Relaxed structures from a DFT study of Si substituting for Cu at the coincidence interface of Al-terminated θ-CuAl2(001) with two sheets of graphene

They can include metastable forms and reference structures, such as a clean host or a free molecule. Learned potentials proposed many of the starting structures, and made any amorphous part.

A periodic cell (Al64Cu31Si), relaxed in r2SCAN+rVV10:
96
Lattice="11.9776 0 0 0 11.9776 0 0 0 9.5793" pbc="T T T"
Cu 5.99 -0.001 1.194
Cu 3.001 3.002 1.195
Cu 8.975 3.005 1.196
Cu 0.001 5.988 1.196
Cu 5.989 5.988 1.195
Cu 3.004 8.974 1.195
Cu 8.976 8.976 1.195
Si 0.002 11.976 1.195
Al 3.951 0.963 2.392
Al 9.865 0.981 2.422
Al 6.939 2.043 2.395
Al 0.979 2.115 2.422
Al 5.042 3.951 2.395
Al 11.013 3.952 2.397
Al 2.042 5.038 2.395
Al 8.027 5.046 2.397
Al 3.951 6.93 2.396
Al 9.936 6.936 2.394
Al 0.966 8.026 2.393
Al 6.936 8.027 2.396
Al 5.04 9.933 2.396
Al 10.998 9.863 2.424
Al 2.115 10.996 2.424
Al 8.029 11.014 2.395
Cu -0.001 0 3.547
Cu 5.989 0.001 3.59
Cu 3.012 3.002 3.598
Cu 8.974 3.012 3.599
Cu 0 5.99 3.59
Cu 5.989 5.989 3.592
Cu 3.005 8.964 3.598
Cu 8.967 8.971 3.598
Al 2.037 0.949 4.787
Al 8.032 0.949 4.796
Al 5.038 2.042 4.792
Al 11.029 2.042 4.788
Al 0.948 3.946 4.796
Al 6.937 3.95 4.793
Al 3.953 5.041 4.789
Al 9.942 5.037 4.792
Al 2.038 6.939 4.792
Al 8.027 6.934 4.791
Al 5.041 8.027 4.792
Al 11.03 8.031 4.799
Al 0.95 9.936 4.786
Al 6.941 9.936 4.789
Al 3.946 11.027 4.795
Al 9.941 11.026 4.786
Cu 0.001 -0.001 5.985
Cu 2.995 2.996 5.984
Cu 8.982 2.996 5.985
Cu 0.001 5.988 5.985
Cu 5.989 5.988 5.985
Cu 2.996 8.981 5.985
Cu 8.983 8.981 5.985
Cu 5.989 11.976 5.984
Al 3.946 0.949 7.173
Al 9.94 0.95 7.184
Al 0.95 2.041 7.183
Al 6.941 2.041 7.176
Al 11.027 3.947 7.173
Al 5.039 3.951 7.18
Al 2.038 5.038 7.179
Al 8.027 5.042 7.178
Al 3.951 6.934 7.177
Al 9.939 6.939 7.178
Al 0.951 8.029 7.173
Al 6.94 8.025 7.178
Al 5.038 9.936 7.177
Al 11.03 9.937 7.184
Al 2.039 11.026 7.183
Al 8.033 11.027 7.173
Cu 0.002 0 8.423
Cu 5.989 0 8.379
Cu 3.004 3.011 8.371
Cu 8.967 3.005 8.372
Cu -0.001 5.989 8.38
Cu 5.988 5.989 8.378
Cu 3.014 8.97 8.371
Cu 8.975 8.967 8.371
Al 2.115 0.978 9.548
Al 10.997 2.114 9.547
Al 0.982 9.859 9.544
Al 9.864 11.001 9.546
Al 8.026 0.966 9.576
Al 5.039 2.044 9.574
Al 6.932 3.949 9.574
Al 0.963 3.951 9.575
Al 3.951 5.043 9.574
Al 9.936 5.041 9.574
Al 2.04 6.937 9.574
Al 8.025 6.935 9.575
Al 5.046 8.027 9.575
Al 11.015 8.025 9.576
Al 6.939 9.934 9.575
Al 3.952 11.011 9.576

A periodic cell (Al60C80Cu29Si), relaxed in r2SCAN+rVV10 with the first 58 atoms held:
170
Lattice="5.9905 5.9905 0 -11.981 5.9905 0 -0.4196 -0.4196 19.7198" pbc="T T T"
C -1.664 1.918 14.944
C -3.055 2.309 14.935
C 0.729 2.502 14.941
C -0.66 2.914 14.92
C -5.859 3.106 14.927
C -7.25 3.51 14.918
C -1.061 4.307 14.917
C -2.451 4.716 14.936
C -7.655 4.902 14.927
C -9.041 5.315 14.938
C -0.06 5.302 14.94
C -5.254 5.507 14.93
C 3.722 5.499 14.941
C 2.335 5.91 14.925
C -2.864 6.102 14.932
C -4.254 6.506 14.918
C -9.45 6.704 14.92
C -10.842 7.105 14.925
C 1.934 7.302 14.92
C -8.452 7.706 14.935
C 0.545 7.71 14.938
C -4.659 7.897 14.932
C -6.044 8.309 14.936
C -2.257 8.504 14.942
C -8.843 9.097 14.944
C -6.454 9.7 14.917
C -7.846 10.1 14.92
C -5.459 10.701 14.94
C -1.261 0.516 14.996
C 1.737 3.51 14.996
C -3.456 3.708 14.985
C -4.858 4.113 14.963
C 1.332 4.911 14.953
C -6.648 5.902 14.963
C -11.84 6.102 14.953
C -0.46 6.701 14.998
C -1.862 7.109 14.981
C -7.053 7.305 14.985
C -3.652 8.898 14.981
C -4.059 10.301 14.998
Cu -1.098 0.675 17.244
Cu 1.895 3.673 17.244
Cu -3.961 3.789 17.232
Cu -6.971 6.799 17.232
Cu -0.973 6.787 17.231
Cu -3.974 9.788 17.231
Al -3.086 1.701 18.49
Al -6.033 2.825 18.484
Al -0.11 2.755 18.494
Al -7.935 4.728 18.484
Al -1.942 4.727 18.487
Al 3.975 4.66 18.494
Al -10.982 5.792 18.486
Al -4.933 5.828 18.483
Al 1.022 5.769 18.486
Al -9.06 7.675 18.49
Al -3.03 7.73 18.478
Al -6.034 8.819 18.487
Al 1.421 2.109 1.122
Al -1.542 3.202 1.113
Al -5.633 5.135 1.075
Al 0.342 5.115 1.1
Al -8.633 6.235 1.085
Al -2.635 6.227 1.092
Al 3.344 6.205 1.123
Al -4.532 8.127 1.091
Al 1.463 8.115 1.086
Al -7.544 9.217 1.091
Al -1.528 9.225 1.093
Al -5.648 11.116 1.121
Cu -3.587 4.172 2.272
Cu 2.389 4.162 2.297
Cu -6.588 7.179 2.274
Cu -0.585 7.165 2.279
Cu -3.589 10.176 2.275
Cu -0.607 1.169 2.356
Al -5.625 3.214 3.442
Al -7.542 5.139 3.441
Al -1.552 5.133 3.447
Al -4.56 6.211 3.438
Al -2.618 8.13 3.44
Al -5.625 9.209 3.446
Al -2.622 2.141 3.502
Al 0.357 3.188 3.515
Al 4.427 5.145 3.513
Al -10.559 6.203 3.503
Al 1.448 6.213 3.456
Al -8.633 8.117 3.454
Cu -3.614 4.197 4.654
Cu 2.395 4.17 4.685
Cu -6.59 7.171 4.661
Cu -0.592 7.168 4.665
Cu -3.565 10.14 4.657
Cu -0.599 1.174 4.847
Al -4.547 2.14 5.818
Al -1.583 3.307 5.838
Al -5.659 5.13 5.811
Al 0.352 5.132 5.826
Al -8.626 6.207 5.817
Al -2.646 6.231 5.811
Al -4.536 8.103 5.81
Al -7.538 9.205 5.822
Al -1.521 9.209 5.818
Al -5.598 11.026 5.839
Al 1.507 2.146 5.867
Al 3.286 6.196 5.867
Cu -3.624 4.199 7.096
Cu -6.591 7.179 7.111
Cu -0.594 7.161 7.117
Cu -3.554 10.135 7.098
Cu 2.401 4.172 7.159
Si -0.597 1.178 7.297
Al -2.817 2.184 8.129
Al -5.684 3.252 8.076
Al 0.299 3.448 8.111
Al 4.508 4.891 8.107
Al -7.487 5.103 8.077
Al -1.625 5.169 8.127
Al -10.365 6.152 8.133
Al -4.533 6.252 8.073
Al 1.465 6.252 8.102
Al -8.656 8.075 8.094
Al -2.668 8.067 8.065
Al -5.548 9.16 8.131
C -1.198 0.521 11.615
C -2.59 0.925 11.614
C -0.195 1.525 11.612
C -2.995 2.318 11.608
C -4.389 2.723 11.61
C -0.599 2.917 11.611
C -1.991 3.321 11.608
C -7.188 3.517 11.624
C 1.798 3.517 11.615
C -8.58 3.92 11.617
C 0.405 3.921 11.612
C -4.793 4.116 11.619
C -6.185 4.52 11.626
C 2.801 4.52 11.614
C -2.396 4.714 11.605
C -3.789 5.119 11.614
C -8.985 5.313 11.608
C 0.001 5.314 11.609
C -10.379 5.718 11.606
C -1.392 5.718 11.605
C -6.589 5.912 11.617
C 2.398 5.912 11.611
C -7.982 6.316 11.608
C 1.004 6.317 11.604
C -4.193 6.512 11.618
C -5.586 6.915 11.613
C -10.783 7.112 11.612
C -1.797 7.112 11.617
C -3.189 7.515 11.622
C -8.387 7.71 11.607
C 0.599 7.71 11.608
C -9.78 8.115 11.614
C -0.794 8.115 11.617
C -5.991 8.308 11.605
C -7.383 8.713 11.608
C -3.593 8.908 11.617
C -4.987 9.312 11.605
C -7.787 10.106 11.612
C -5.392 10.705 11.611
C -6.784 11.109 11.614
Cu -1.041 0.731 19.635
Cu 1.95 3.729 19.622
Cu -3.995 3.765 19.604
Cu -6.996 6.766 19.598
Cu -1.004 6.76 19.603
Cu -4 9.757 19.608

A periodic cell (Al60C80Cu29Si), relaxed in r2SCAN+rVV10 with the first 58 atoms held:
170
Lattice="5.9905 5.9905 0 -11.981 5.9905 0 -0.4196 -0.4196 19.7198" pbc="T T T"
C -1.664 1.918 14.944
C -3.055 2.309 14.935
C 0.729 2.502 14.941
C -0.66 2.914 14.92
C -5.859 3.106 14.927
C -7.25 3.51 14.918
C -1.061 4.307 14.917
C -2.451 4.716 14.936
C -7.655 4.902 14.927
C -9.041 5.315 14.938
C -0.06 5.302 14.94
C -5.254 5.507 14.93
C 3.722 5.499 14.941
C 2.335 5.91 14.925
C -2.864 6.102 14.932
C -4.254 6.506 14.918
C -9.45 6.704 14.92
C -10.842 7.105 14.925
C 1.934 7.302 14.92
C -8.452 7.706 14.935
C 0.545 7.71 14.938
C -4.659 7.897 14.932
C -6.044 8.309 14.936
C -2.257 8.504 14.942
C -8.843 9.097 14.944
C -6.454 9.7 14.917
C -7.846 10.1 14.92
C -5.459 10.701 14.94
C -1.261 0.516 14.996
C 1.737 3.51 14.996
C -3.456 3.708 14.985
C -4.858 4.113 14.963
C 1.332 4.911 14.953
C -6.648 5.902 14.963
C -11.84 6.102 14.953
C -0.46 6.701 14.998
C -1.862 7.109 14.981
C -7.053 7.305 14.985
C -3.652 8.898 14.981
C -4.059 10.301 14.998
Cu -1.098 0.675 17.244
Cu 1.895 3.673 17.244
Cu -3.961 3.789 17.232
Cu -6.971 6.799 17.232
Cu -0.973 6.787 17.231
Cu -3.974 9.788 17.231
Al -3.086 1.701 18.49
Al -6.033 2.825 18.484
Al -0.11 2.755 18.494
Al -7.935 4.728 18.484
Al -1.942 4.727 18.487
Al 3.975 4.66 18.494
Al -10.982 5.792 18.486
Al -4.933 5.828 18.483
Al 1.022 5.769 18.486
Al -9.06 7.675 18.49
Al -3.03 7.73 18.478
Al -6.034 8.819 18.487
Al 1.446 2.103 1.099
Al -1.547 3.218 1.087
Al -5.633 5.134 1.077
Al 0.345 5.115 1.096
Al -8.626 6.211 1.111
Al -2.645 6.235 1.087
Al 3.331 6.204 1.101
Al -4.531 8.141 1.111
Al 1.459 8.123 1.088
Al -7.538 9.212 1.089
Al -1.543 9.231 1.114
Al -5.63 11.099 1.119
Cu -0.601 1.167 2.285
Cu -3.592 4.181 2.273
Cu 2.398 4.156 2.289
Cu -6.581 7.173 2.283
Cu -0.594 7.172 2.271
Cu -3.587 10.17 2.345
Al -2.634 2.145 3.449
Al -5.622 3.214 3.443
Al -1.551 5.133 3.436
Al -4.54 6.218 3.441
Al 1.445 6.194 3.448
Al 0.364 3.202 3.457
Al -7.554 5.132 3.496
Al 4.428 5.129 3.462
Al -10.549 6.198 3.499
Al -8.625 8.118 3.456
Al -2.62 8.143 3.487
Al -5.61 9.211 3.499
Cu -0.623 1.196 4.672
Cu -3.587 4.181 4.66
Cu 2.402 4.162 4.682
Cu -0.568 7.143 4.65
Cu -6.581 7.167 4.668
Cu -3.585 10.164 4.824
Al -4.519 2.12 5.803
Al 1.433 2.131 5.837
Al -1.552 3.24 5.825
Al -5.625 5.122 5.811
Al 0.364 5.101 5.825
Al -2.623 6.215 5.812
Al 3.337 6.215 5.837
Al -8.611 6.283 5.845
Al -4.553 8.057 5.837
Al -7.535 9.205 5.832
Al -1.452 9.175 5.822
Al -5.714 11.146 5.834
Cu -0.628 1.205 7.125
Cu -3.602 4.184 7.109
Cu 2.414 4.165 7.143
Cu -0.565 7.13 7.087
Cu -6.584 7.153 7.133
Si -3.582 10.168 7.26
Al -2.698 2.123 8.082
Al -5.577 3.124 8.123
Al 0.31 3.283 8.086
Al -7.303 5.049 8.085
Al -1.535 5.093 8.088
Al 4.463 5.136 8.105
Al 1.491 6.239 8.083
Al -4.487 6.263 8.07
Al -10.585 6.371 8.137
Al -2.564 7.975 8.122
Al -8.659 8.077 8.097
Al -5.796 9.205 8.124
C -1.276 0.636 11.618
C -2.669 1.039 11.615
C 1.119 1.235 11.613
C -0.273 1.639 11.617
C 2.122 2.238 11.614
C -3.073 2.432 11.607
C -4.467 2.837 11.605
C -0.677 3.031 11.614
C -2.07 3.435 11.608
C -7.267 3.631 11.622
C 1.719 3.631 11.617
C -8.659 4.035 11.616
C 0.326 4.035 11.615
C -4.871 4.23 11.614
C 4.115 4.229 11.611
C -6.264 4.634 11.622
C 2.722 4.634 11.614
C -2.475 4.828 11.603
C -3.868 5.233 11.61
C 5.119 5.233 11.614
C -9.063 5.427 11.607
C -0.078 5.427 11.61
C -10.457 5.832 11.606
C -1.471 5.832 11.604
C -6.668 6.026 11.614
C 2.319 6.026 11.612
C -8.061 6.43 11.606
C 0.925 6.431 11.605
C -4.272 6.626 11.615
C -5.664 7.03 11.611
C -1.876 7.226 11.615
C -3.268 7.629 11.621
C -8.466 7.824 11.605
C 0.52 7.824 11.605
C -0.872 8.229 11.615
C -6.069 8.423 11.604
C -7.462 8.827 11.606
C -3.672 9.022 11.617
C -5.065 9.427 11.607
C -5.47 10.819 11.612
Cu -1.039 0.728 19.618
Cu 1.954 3.727 19.614
Cu -4 3.767 19.598
Cu -6.994 6.763 19.606
Cu -1.006 6.765 19.606
Cu -3.997 9.755 19.624

A periodic cell (Al60C80Cu29Si), relaxed in r2SCAN+rVV10 with the first 58 atoms held:
170
Lattice="5.9905 5.9905 0 -11.981 5.9905 0 -0.4196 -0.4196 19.7198" pbc="T T T"
C -1.664 1.918 14.944
C -3.055 2.309 14.935
C 0.729 2.502 14.941
C -0.66 2.914 14.92
C -5.859 3.106 14.927
C -7.25 3.51 14.918
C -1.061 4.307 14.917
C -2.451 4.716 14.936
C -7.655 4.902 14.927
C -9.041 5.315 14.938
C -0.06 5.302 14.94
C -5.254 5.507 14.93
C 3.722 5.499 14.941
C 2.335 5.91 14.925
C -2.864 6.102 14.932
C -4.254 6.506 14.918
C -9.45 6.704 14.92
C -10.842 7.105 14.925
C 1.934 7.302 14.92
C -8.452 7.706 14.935
C 0.545 7.71 14.938
C -4.659 7.897 14.932
C -6.044 8.309 14.936
C -2.257 8.504 14.942
C -8.843 9.097 14.944
C -6.454 9.7 14.917
C -7.846 10.1 14.92
C -5.459 10.701 14.94
C -1.261 0.516 14.996
C 1.737 3.51 14.996
C -3.456 3.708 14.985
C -4.858 4.113 14.963
C 1.332 4.911 14.953
C -6.648 5.902 14.963
C -11.84 6.102 14.953
C -0.46 6.701 14.998
C -1.862 7.109 14.981
C -7.053 7.305 14.985
C -3.652 8.898 14.981
C -4.059 10.301 14.998
Cu -1.098 0.675 17.244
Cu 1.895 3.673 17.244
Cu -3.961 3.789 17.232
Cu -6.971 6.799 17.232
Cu -0.973 6.787 17.231
Cu -3.974 9.788 17.231
Al -3.086 1.701 18.49
Al -6.033 2.825 18.484
Al -0.11 2.755 18.494
Al -7.935 4.728 18.484
Al -1.942 4.727 18.487
Al 3.975 4.66 18.494
Al -10.982 5.792 18.486
Al -4.933 5.828 18.483
Al 1.022 5.769 18.486
Al -9.06 7.675 18.49
Al -3.03 7.73 18.478
Al -6.034 8.819 18.487
Al 1.44 2.102 1.097
Al -1.541 3.213 1.088
Al -5.633 5.145 1.099
Al 0.339 5.12 1.098
Al -8.614 6.228 1.108
Al -2.638 6.237 1.085
Al 3.331 6.203 1.105
Al -4.544 8.124 1.109
Al 1.459 8.125 1.091
Al -7.539 9.201 1.111
Al -1.531 9.23 1.095
Al -5.643 11.101 1.099
Cu -0.602 1.164 2.291
Cu -3.585 4.183 2.271
Cu 2.391 4.156 2.289
Cu -6.582 7.174 2.338
Cu -0.593 7.178 2.278
Cu -3.587 10.17 2.281
Al -5.619 3.216 3.445
Al -1.546 5.136 3.441
Al -2.634 8.123 3.441
Al -2.62 2.135 3.451
Al 0.36 3.201 3.462
Al 4.424 5.13 3.465
Al -7.538 5.15 3.488
Al -10.537 6.215 3.454
Al -4.558 6.207 3.485
Al 1.43 6.205 3.453
Al -8.612 8.131 3.499
Al -5.628 9.196 3.491
Cu -0.59 1.169 4.685
Cu -3.561 4.154 4.652
Cu 2.373 4.195 4.678
Cu -0.599 7.172 4.666
Cu -3.585 10.163 4.662
Cu -6.584 7.169 4.816
Al -4.529 2.114 5.809
Al 1.438 2.146 5.843
Al -1.521 3.215 5.826
Al -5.596 5.043 5.819
Al 0.334 5.134 5.834
Al -8.698 6.206 5.834
Al -2.631 6.205 5.816
Al 3.35 6.229 5.844
Al -4.473 8.133 5.828
Al -1.537 9.211 5.813
Al -7.572 9.289 5.835
Al -5.631 11.109 5.83
Cu -0.586 1.165 7.147
Cu -3.558 4.151 7.091
Cu 2.376 4.206 7.134
Cu -0.603 7.184 7.117
Cu -3.575 10.165 7.118
Si -6.589 7.166 7.25
Al -2.658 2.1 8.091
Al -5.565 3.193 8.11
Al 0.29 3.273 8.088
Al -7.489 4.921 8.094
Al -1.516 5.116 8.091
Al 4.453 5.094 8.101
Al -10.491 6.234 8.096
Al -4.39 6.161 8.115
Al 1.466 6.282 8.087
Al -2.68 8.083 8.071
Al -8.79 8.163 8.133
Al -5.606 9.36 8.133
C -1.136 0.728 11.616
C -2.529 1.131 11.613
C 1.259 1.328 11.613
C -0.133 1.731 11.615
C 2.262 2.331 11.616
C -2.933 2.525 11.605
C -4.327 2.93 11.606
C -0.538 3.124 11.613
C -1.93 3.528 11.608
C -7.127 3.723 11.623
C 1.859 3.724 11.618
C -8.519 4.127 11.614
C 0.466 4.127 11.615
C -4.732 4.323 11.616
C 4.255 4.322 11.613
C -6.124 4.726 11.624
C 2.862 4.726 11.616
C -2.335 4.921 11.604
C -3.728 5.326 11.612
C 5.258 5.326 11.613
C -8.924 5.52 11.606
C 0.062 5.52 11.609
C -10.317 5.925 11.604
C -1.331 5.925 11.604
C -6.528 6.119 11.616
C 2.459 6.119 11.612
C -7.921 6.523 11.608
C 1.065 6.523 11.605
C -4.132 6.718 11.618
C -5.525 7.122 11.613
C -1.736 7.318 11.613
C -3.129 7.722 11.619
C -8.325 7.917 11.609
C 0.66 7.917 11.605
C -0.733 8.321 11.615
C -5.93 8.515 11.605
C -7.322 8.92 11.61
C -3.532 9.115 11.614
C -4.926 9.519 11.605
C -5.33 10.912 11.608
Cu -1.04 0.728 19.614
Cu 1.953 3.728 19.62
Cu -3.999 3.768 19.604
Cu -6.994 6.763 19.618
Cu -1.005 6.765 19.603
Cu -3.997 9.756 19.609

A slab (Al60C80Cu29Si), relaxed in r2SCAN+rVV10 with the first 58 atoms held:
170
Lattice="5.9905 5.9905 0 -11.981 5.9905 0 0 0 29.23" pbc="T T F"
C -1.664 1.918 9.841
C -3.055 2.309 9.832
C 0.729 2.502 9.838
C -0.66 2.914 9.816
C -5.859 3.106 9.823
C -1.061 4.307 9.814
C -2.451 4.716 9.832
C -7.655 4.902 9.823
C 1.332 4.911 9.85
C -9.041 5.315 9.835
C -0.06 5.302 9.836
C -5.254 5.507 9.826
C 3.722 5.499 9.838
C 2.335 5.91 9.822
C -11.84 6.102 9.85
C -2.864 6.102 9.829
C -4.254 6.506 9.815
C -9.45 6.704 9.817
C -10.842 7.105 9.822
C 1.934 7.302 9.817
C -8.452 7.706 9.832
C 0.545 7.71 9.835
C -4.659 7.897 9.829
C -6.044 8.309 9.832
C -2.257 8.504 9.838
C -8.843 9.097 9.841
C -1.26 9.5 9.814
C -6.454 9.7 9.814
C -7.846 10.1 9.816
C -5.459 10.701 9.836
C 1.737 3.51 9.893
C -3.456 3.708 9.882
C -4.858 4.113 9.86
C -6.648 5.902 9.86
C 4.729 6.506 9.893
C -0.46 6.701 9.895
C -1.862 7.109 9.878
C -7.053 7.305 9.882
C -3.652 8.898 9.878
C -4.059 10.301 9.895
Cu -1.098 0.675 12.141
Cu 1.895 3.673 12.141
Cu -3.961 3.789 12.129
Cu -6.971 6.799 12.129
Cu -0.973 6.787 12.128
Cu -3.974 9.788 12.128
Al -3.086 1.701 13.387
Al -0.11 2.755 13.391
Al -7.935 4.728 13.38
Al -1.942 4.727 13.384
Al 3.975 4.66 13.391
Al -10.982 5.792 13.383
Al -4.933 5.828 13.38
Al 1.022 5.769 13.383
Al -9.06 7.675 13.387
Al -3.03 7.73 13.375
Al -6.034 8.819 13.384
Al -0.043 8.815 13.38
C -0.128 1.56 6.483
C -2.928 2.355 6.483
C -4.322 2.758 6.483
C -0.532 2.954 6.482
C -1.925 3.357 6.482
C 1.864 3.553 6.485
C 0.471 3.956 6.484
C -4.725 4.152 6.484
C -6.119 4.555 6.483
C 2.867 4.555 6.483
C -2.329 4.751 6.483
C -3.722 5.154 6.483
C -8.919 5.35 6.482
C 0.067 5.35 6.484
C -10.312 5.753 6.482
C -1.326 5.753 6.484
C -6.522 5.949 6.483
C 2.463 5.949 6.482
C -7.916 6.352 6.483
C 1.07 6.352 6.482
C -4.126 6.548 6.483
C 4.859 6.548 6.484
C -5.52 6.952 6.483
C 3.466 6.951 6.483
C -10.716 7.147 6.482
C -1.73 7.147 6.485
C -3.123 7.55 6.485
C -8.319 7.746 6.483
C 0.666 7.746 6.483
C -9.713 8.149 6.483
C -0.727 8.15 6.483
C -5.923 8.345 6.483
C -7.317 8.749 6.482
C -3.527 8.944 6.485
C -4.92 9.348 6.484
C -1.131 9.543 6.482
C -2.524 9.947 6.483
C -7.72 10.142 6.482
C -5.324 10.742 6.484
C -6.718 11.145 6.484
Cu -1.04 0.732 14.534
Cu 1.951 3.729 14.521
Cu -3.996 3.765 14.506
Cu -6.995 6.766 14.501
Cu -1.004 6.76 14.506
Cu -3.999 9.757 14.51
Al 1.002 1.688 15.735
Al -1.966 2.785 15.727
Al -6.05 4.717 15.688
Al -0.077 4.698 15.715
Al -9.048 5.814 15.701
Al -3.052 5.808 15.708
Al 2.923 5.788 15.735
Al -4.953 7.708 15.708
Al 1.039 7.698 15.702
Al -7.964 8.796 15.706
Al -1.95 8.804 15.707
Al -6.063 10.696 15.735
Cu 1.97 3.743 16.916
Cu -4.009 3.754 16.899
Cu -1.006 6.748 16.906
Cu -7.008 6.759 16.902
Cu -4.006 9.755 16.903
Cu -1.026 0.751 16.974
Al -3.044 1.723 18.117
Al -0.065 2.777 18.124
Al -7.962 4.72 18.069
Al -1.977 4.717 18.072
Al 4.01 4.719 18.122
Al -10.977 5.785 18.118
Al -4.982 5.793 18.064
Al 1.024 5.794 18.075
Al -9.048 7.698 18.074
Al -3.036 7.711 18.066
Al -6.038 8.787 18.072
Al -0.055 8.786 18.069
Cu -4.037 3.779 19.284
Cu 1.975 3.752 19.301
Cu -1.011 6.748 19.298
Cu -7.01 6.755 19.294
Cu -3.982 9.723 19.288
Cu -1.018 0.756 19.454
Al 1.09 1.722 20.48
Al -2.011 2.881 20.464
Al -6.078 4.713 20.454
Al -0.069 4.709 20.461
Al -9.042 5.786 20.46
Al -3.066 5.813 20.452
Al 2.864 5.785 20.477
Al -4.957 7.685 20.452
Al 1.021 7.716 20.46
Al -7.957 8.792 20.457
Al -1.944 8.787 20.462
Al -6.011 10.616 20.468
Cu -4.045 3.782 21.727
Cu -7.015 6.764 21.746
Cu -3.977 9.718 21.733
Cu 1.979 3.756 21.764
Cu -1.01 6.737 21.753
Si -1.016 0.759 21.893
Al -0.092 2.994 22.749
Al 4.052 4.513 22.747
Al -7.908 4.682 22.718
Al -2.023 4.721 22.741
Al -4.955 5.835 22.712
Al 1.068 5.841 22.715
Al -9.085 7.668 22.718
Al -3.084 7.651 22.708
Al -6 8.774 22.743
Al -0.11 8.82 22.718
Al -3.208 1.783 22.778
Al -10.799 5.736 22.774
